Relaxed structures from a DFT study of ring-C6 adsorbed on Mo(110)

They can include metastable forms and reference structures, such as a clean host or a free molecule. Learned potentials proposed many of the starting structures, and made any amorphous part.

A slab (C6Mo64), relaxed in rev-vdW-DF2 with the first 32 atoms held:
70
Lattice="10.9074 0 0 -3.6358 10.2836 0 0 0 22.5" pbc="T T F"
Mo 0 0 6
Mo 2.727 0 6
Mo 5.454 0 6
Mo 8.181 0 6
Mo -0.909 2.571 6
Mo 1.818 2.571 6
Mo 4.545 2.571 6
Mo 7.272 2.571 6
Mo -1.818 5.142 6
Mo 0.909 5.142 6
Mo 3.636 5.142 6
Mo 6.363 5.142 6
Mo -2.727 7.713 6
Mo 0 7.713 6
Mo 2.727 7.713 6
Mo 5.454 7.713 6
Mo 0.909 1.285 8.226
Mo 3.636 1.285 8.226
Mo 6.363 1.285 8.226
Mo 9.089 1.285 8.226
Mo 0 3.856 8.226
Mo 2.727 3.856 8.226
Mo 5.454 3.856 8.226
Mo 8.181 3.856 8.226
Mo -0.909 6.427 8.226
Mo 1.818 6.427 8.226
Mo 4.545 6.427 8.226
Mo 7.272 6.427 8.226
Mo -1.818 8.998 8.226
Mo 0.909 8.998 8.226
Mo 3.636 8.998 8.226
Mo 6.363 8.998 8.226
Mo -0.884 2.605 10.401
Mo 4.521 10.248 10.401
Mo 5.452 0 10.471
Mo 1.821 2.57 10.471
Mo 4.535 2.577 10.459
Mo 7.262 2.577 10.485
Mo -1.819 5.143 10.471
Mo 3.632 5.145 10.469
Mo 6.353 5.149 10.458
Mo 0.92 5.155 10.481
Mo -2.716 7.704 10.458
Mo 0.006 7.708 10.47
Mo 2.718 7.698 10.481
Mo 5.456 7.71 10.471
Mo -3.625 10.276 10.484
Mo -0.897 10.276 10.458
Mo 9.091 1.283 12.465
Mo 3.638 1.284 12.648
Mo 2.694 3.838 12.604
Mo 5.37 3.916 12.631
Mo -0.91 6.387 12.603
Mo 1.821 6.425 12.623
Mo 7.274 6.425 12.648
Mo 4.551 6.463 12.604
Mo -1.729 8.935 12.63
Mo 0.947 9.012 12.603
Mo 1.035 1.185 12.71
Mo 6.24 1.383 12.711
Mo -0.089 3.727 12.705
Mo 8.048 3.939 12.711
Mo 6.499 8.912 12.71
Mo 3.729 9.124 12.704
C 10.273 0.448 14.113
C 7.765 0.667 14.113
C -0.489 1.9 14.113
C 7.909 2.119 14.113
C 9.23 2.739 14.113
C 5.317 10.111 14.113

A slab (C6Mo64), relaxed in rev-vdW-DF2 with the first 32 atoms held:
70
Lattice="10.9074 0 0 -3.6358 10.2836 0 0 0 22.5" pbc="T T F"
Mo 0 0 6
Mo 2.727 0 6
Mo 5.454 0 6
Mo 8.181 0 6
Mo -0.909 2.571 6
Mo 1.818 2.571 6
Mo 4.545 2.571 6
Mo 7.272 2.571 6
Mo -1.818 5.142 6
Mo 0.909 5.142 6
Mo 3.636 5.142 6
Mo 6.363 5.142 6
Mo -2.727 7.713 6
Mo 0 7.713 6
Mo 2.727 7.713 6
Mo 5.454 7.713 6
Mo 0.909 1.285 8.226
Mo 3.636 1.285 8.226
Mo 6.363 1.285 8.226
Mo 9.089 1.285 8.226
Mo 0 3.856 8.226
Mo 2.727 3.856 8.226
Mo 5.454 3.856 8.226
Mo 8.181 3.856 8.226
Mo -0.909 6.427 8.226
Mo 1.818 6.427 8.226
Mo 4.545 6.427 8.226
Mo 7.272 6.427 8.226
Mo -1.818 8.998 8.226
Mo 0.909 8.998 8.226
Mo 3.636 8.998 8.226
Mo 6.363 8.998 8.226
Mo 0.024 0.034 10.401
Mo 5.429 7.679 10.403
Mo 2.73 -0.001 10.471
Mo 5.444 0.007 10.458
Mo 8.17 0.007 10.483
Mo -0.91 2.573 10.472
Mo 1.828 2.584 10.482
Mo 4.54 2.575 10.47
Mo 7.263 2.578 10.458
Mo -1.807 5.134 10.458
Mo 0.915 5.138 10.469
Mo 3.627 5.128 10.482
Mo 6.365 5.14 10.471
Mo -2.717 7.705 10.483
Mo 0.011 7.706 10.458
Mo 2.724 7.714 10.471
Mo 6.364 8.999 12.465
Mo 3.601 1.269 12.603
Mo 6.277 1.345 12.63
Mo -0.002 3.817 12.603
Mo 2.728 3.858 12.623
Mo 5.458 3.895 12.603
Mo 8.182 3.856 12.648
Mo -0.823 6.365 12.631
Mo 1.855 6.444 12.602
Mo 0.909 8.999 12.647
Mo 0.819 1.157 12.705
Mo 8.958 1.37 12.711
Mo 7.407 6.341 12.709
Mo 4.637 6.557 12.705
Mo -1.692 8.9 12.71
Mo 3.514 9.095 12.711
C 10.139 0.169 14.114
C 6.227 7.541 14.111
C 7.548 8.162 14.109
C 5.039 8.381 14.114
C -3.216 9.614 14.113
C 5.182 9.832 14.112
